Relaxed structures: Sn(100) on TaN-ended Ta2N(11−21) (ε-Fe2N structure)

The metal film is strained to fit the substrate, and the learned potential PET-MAD placed it. DFT then relaxed the substrate's upper half and the film's two nearest planes, with the rest of the film rigid.

The strained film alone (48 Sn atoms), relaxed in r2SCAN+rVV10:
48
Lattice="5.7922 7.0747 0 -8.6411 7.0747 0 0 0 30.5298" pbc="T T F"
Sn -5.038 7.834 15.324
Sn 4.595 6.407 15.39
Sn 0.234 9.948 15.351
Sn -0.755 4.323 15.477
Sn 2.653 4.059 16.095
Sn -3.658 5.2 16.121
Sn 1.184 6.673 16.124
Sn -1.665 7.577 16.127
Sn 3.124 9.043 16.111
Sn -3.127 10.191 16.138
Sn -1.205 12.607 16.098
Sn 0.703 1.669 16.156
Sn 4.467 6.301 18.39
Sn -4.982 7.96 18.36
Sn 0.164 9.819 18.389
Sn -0.656 4.425 18.503
Sn 0.62 1.546 19.088
Sn 2.56 3.929 19.059
Sn -3.735 5.105 19.065
Sn 1.274 6.785 19.066
Sn -1.781 7.478 19.071
Sn 3.206 9.15 19.062
Sn -3.055 10.307 19.077
Sn -1.113 12.679 19.062
Sn 0.329 1.22 22.019
Sn -2.314 2.399 22.019
Sn 2.26 3.579 22.019
Sn -3.991 4.758 22.019
Sn -0.383 4.758 22.019
Sn -6.634 5.937 22.019
Sn 4.191 5.937 22.019
Sn -2.061 7.116 22.019
Sn 1.548 7.116 22.019
Sn -4.704 8.295 22.019
Sn -0.13 9.474 22.019
Sn -2.773 10.653 22.019
Sn 0.812 1.81 24.953
Sn -0.866 4.168 24.953
Sn 2.742 4.168 24.953
Sn -3.509 5.347 24.953
Sn 1.065 6.526 24.953
Sn 4.673 6.526 24.953
Sn -5.186 7.705 24.953
Sn -1.578 7.705 24.953
Sn 2.996 8.884 24.953
Sn -3.256 10.064 24.953
Sn 0.353 10.064 24.953
Sn -1.325 12.422 24.953

The substrate's slab alone (24 N and 48 Ta atoms), relaxed in r2SCAN+rVV10:
72
Lattice="5.7922 7.0747 0 -8.6411 7.0747 0 0 0 30.5298" pbc="T T F"
N -0.984 2.823 5.509
N -4.52 5.732 5.5
N 2.696 5.732 5.5
N -2.408 9.898 5.509
N -8.105 6.657 6.272
N -0.888 6.657 6.272
Ta -5.987 6.898 6.319
Ta 1.23 6.898 6.319
N -6.213 9.068 6.25
N 1.003 9.068 6.25
Ta -2.623 2.221 6.433
Ta -0.627 4.531 6.443
Ta -4.047 9.295 6.433
Ta -2.051 11.605 6.443
Ta 0.334 1.699 6.528
Ta -1.09 8.774 6.528
Ta -4.964 4.109 6.603
Ta 2.252 4.109 6.603
Ta -3.001 6.407 6.634
Ta 4.216 6.407 6.634
N -4.47 7.588 7.636
N 2.747 7.588 7.636
Ta -2.651 4.19 8.512
Ta -4.075 11.264 8.512
Ta -7.961 6.535 8.568
Ta -0.744 6.535 8.568
Ta -6.012 8.873 8.577
Ta 1.205 8.873 8.577
N -4.78 3.913 8.749
N 2.437 3.913 8.749
Ta -1.609 1.317 8.951
Ta 0.323 3.675 8.95
Ta -4.964 6.033 8.95
Ta 2.253 6.033 8.95
Ta -3.033 8.392 8.951
Ta -1.102 10.75 8.95
N -1.153 4.922 9.909
N -6.454 7.276 9.928
N 0.763 7.276 9.928
N -2.577 11.997 9.909
Ta 0.675 1.395 10.906
Ta 2.633 3.751 10.879
Ta -2.673 6.091 10.891
Ta 4.543 6.091 10.891
Ta -0.75 8.47 10.906
Ta 1.209 10.825 10.879
N -2.852 8.239 11.14
N 4.365 8.239 11.14
Ta -1.585 3.309 11.243
Ta -3.009 10.384 11.243
Ta -6.898 5.657 11.28
Ta 0.319 5.657 11.28
Ta -4.96 8.012 11.299
Ta 2.257 8.012 11.299
N -6.503 9.257 12.267
N 0.714 9.257 12.267
Ta -1.211 1.037 13.228
Ta 0.633 3.441 13.153
Ta -4.637 5.772 13.171
Ta 2.58 5.772 13.171
Ta -2.635 8.112 13.228
Ta -0.792 10.515 13.153
Ta -3.518 3.02 13.406
Ta -1.685 5.314 13.443
Ta -7.032 7.608 13.445
Ta 0.185 7.608 13.445
Ta -4.943 10.094 13.406
Ta -3.109 12.389 13.443
N -1.446 3.152 13.603
N 0.453 5.519 13.586
N -2.87 10.227 13.603
N -0.971 12.593 13.586

The strained film alone (48 Sn atoms), relaxed in r2SCAN+rVV10:
48
Lattice="5.7922 7.0747 0 -8.6411 7.0747 0 0 0 30.5298" pbc="T T F"
Sn 0.81 1.339 15.727
Sn -2.198 2.073 15.742
Sn 2.74 3.697 15.727
Sn -0.267 4.431 15.742
Sn -3.511 4.876 15.727
Sn -6.519 5.611 15.742
Sn 4.671 6.056 15.727
Sn 1.663 6.79 15.742
Sn -1.58 7.235 15.727
Sn -4.588 7.969 15.742
Sn 0.351 9.593 15.727
Sn -2.657 10.327 15.742
Sn 0.878 1.423 18.679
Sn -2.275 1.978 18.689
Sn 2.809 3.781 18.679
Sn -0.345 4.336 18.689
Sn -3.442 4.96 18.679
Sn -6.596 5.515 18.689
Sn 4.74 6.139 18.679
Sn 1.586 6.694 18.689
Sn -1.511 7.318 18.679
Sn -4.665 7.873 18.689
Sn 0.419 9.676 18.679
Sn -2.734 10.231 18.689
Sn 0.622 1.109 21.705
Sn -2.021 2.288 21.705
Sn 2.553 3.467 21.705
Sn -3.698 4.646 21.705
Sn -0.09 4.646 21.705
Sn -6.341 5.825 21.705
Sn 4.484 5.825 21.705
Sn -1.767 7.004 21.705
Sn 1.841 7.005 21.705
Sn -4.41 8.184 21.705
Sn 0.163 9.363 21.705
Sn -2.48 10.542 21.705
Sn 1.105 1.698 24.639
Sn -0.573 4.057 24.639
Sn 3.036 4.057 24.639
Sn -3.216 5.236 24.639
Sn 1.358 6.415 24.639
Sn 4.966 6.415 24.639
Sn -4.893 7.594 24.639
Sn -1.285 7.594 24.639
Sn 3.289 8.773 24.639
Sn -2.962 9.952 24.639
Sn 0.646 9.952 24.639
Sn -1.032 12.311 24.639
